Relaxed structures: In0.5Ga0.5P/In0.125Al0.3125Ga0.5625As0.625P0.375 on GaAs(001)

Each layer is strained to the substrate's lattice, and an alloy is one quasirandom cell.

Bulk In0.125Al0.3125Ga0.5625As0.625P0.375, strained in its (001) plane (5 Al, 10 As, 9 Ga, 2 In and 6 P atoms), relaxed in r2SCAN+rVV10:
32
Lattice="7.9917 0 0 0 7.9917 0 0 0 11.2149" pbc="T T T"
Ga 3.98 7.927 0.673
Al 0.015 7.961 0.705
Al 0.015 4.025 0.802
Al 3.98 4.058 0.765
P 2.012 4.023 2.12
P 5.978 4.016 2.099
As 2.021 7.962 2.107
As 5.968 7.979 2.083
Al 5.966 2.042 3.445
Ga 2.026 2.037 3.451
Ga 2.057 5.951 3.496
Ga 5.93 5.959 3.494
As 7.99 1.941 4.819
As 0.01 6.048 4.801
As 3.996 2.031 4.907
P 3.978 5.964 4.885
Ga 3.98 7.937 6.223
Ga 3.972 4.056 6.323
Ga 0.021 7.97 6.265
In 0.017 4.015 6.376
As 5.983 7.882 7.622
P 5.874 4.108 7.708
As 2.016 7.978 7.709
P 2.108 4.01 7.794
Ga 2.036 2.033 9.107
In 5.974 2.023 9.097
Ga 2.059 5.958 9.148
Al 5.928 5.962 9.138
P 3.995 5.977 10.54
As 7.987 5.962 10.506
As 0.098 2.025 10.6
As 3.912 2.013 10.633

A superlattice of the two layers (9 Al, 15 As, 25 Ga, 14 In and 33 P atoms), relaxed in r2SCAN:
96
Lattice="7.9917 0 0 0 7.9917 0 0 0 33.8202" pbc="T T T"
Ga 7.968 4.014 0.647
Ga 4.01 4.052 0.605
Ga 4.016 7.93 0.599
In 7.967 7.991 0.674
P 2.005 4.008 1.893
P 5.975 4.082 1.979
P 2.127 7.989 2
P 5.86 7.895 2.088
In 2.057 2.04 3.478
In 5.94 2.029 3.484
In 2.031 5.961 3.49
Ga 5.947 5.952 3.451
P 7.868 5.993 4.824
P 0.004 1.991 4.937
P 4.109 5.886 4.952
P 3.998 2.11 5.09
Ga 4.037 4.04 6.436
In 7.954 4.029 6.416
In 4.03 7.954 6.433
In 7.944 7.951 6.424
P 2.104 4.106 7.793
P 5.889 4.002 7.909
P 1.991 7.881 7.911
P 5.988 0.007 8.027
In 2.033 2.033 9.267
Ga 5.95 2.039 9.286
Ga 2.036 5.956 9.258
Ga 5.958 5.966 9.27
P 0 5.887 10.518
P 7.881 2.114 10.629
P 3.999 5.991 10.644
P 4.1 1.996 10.756
Ga 4.024 4.03 12.015
Ga 7.95 4.04 11.984
Ga 4.037 7.952 12.032
In 7.957 7.959 11.978
P 1.982 4.001 13.25
P 2.087 0.003 13.352
P 5.997 4.11 13.375
P 5.913 7.877 13.476
In 2.005 2.035 14.837
In 5.987 2.029 14.835
In 2.005 5.964 14.837
Ga 5.977 5.961 14.866
P 4.082 5.949 16.3
P 7.896 5.971 16.287
P 3.999 2.033 16.379
P 7.988 2.016 16.386
Ga 4.016 7.971 17.571
Al 7.965 7.964 17.602
Al 4.016 4.006 17.692
Al 7.97 4.019 17.684
P 2.001 4.013 18.987
P 5.989 4.004 19.043
As 2.017 7.967 18.965
As 5.969 7.985 19.025
Ga 2.015 2.034 20.338
Al 5.975 2.039 20.384
Ga 2.06 5.95 20.366
Ga 5.93 5.955 20.415
As 0.01 1.938 21.743
As 0.024 6.047 21.703
As 3.982 2.031 21.812
P 3.969 5.961 21.789
Ga 3.975 7.934 23.131
Ga 3.966 4.055 23.237
Ga 0.032 7.962 23.178
In 0.022 4.019 23.293
As 5.985 7.879 24.529
P 5.873 4.108 24.627
As 2.02 7.974 24.626
P 2.111 4.01 24.72
Ga 2.041 2.027 26.027
In 5.977 2.015 26.017
Ga 2.063 5.961 26.07
Al 5.929 5.966 26.057
As 0 5.963 27.428
As 0.103 2.024 27.522
P 3.996 5.99 27.465
As 3.913 2 27.559
Ga 3.976 7.926 28.849
Al 0.023 7.961 28.845
Al 0.025 4.025 28.938
Al 3.979 4.06 28.88
P 5.968 4.017 30.203
As 5.992 7.977 30.236
P 2.031 4.028 30.256
As 2.002 7.964 30.288
Ga 2.032 2.06 31.618
Al 5.972 2.062 31.565
Ga 5.939 5.938 31.622
Ga 2.057 5.936 31.667
As 4.028 2.007 33.049
As 7.971 2.099 32.964
As 7.982 5.908 32.969
P 4.009 5.979 33.03
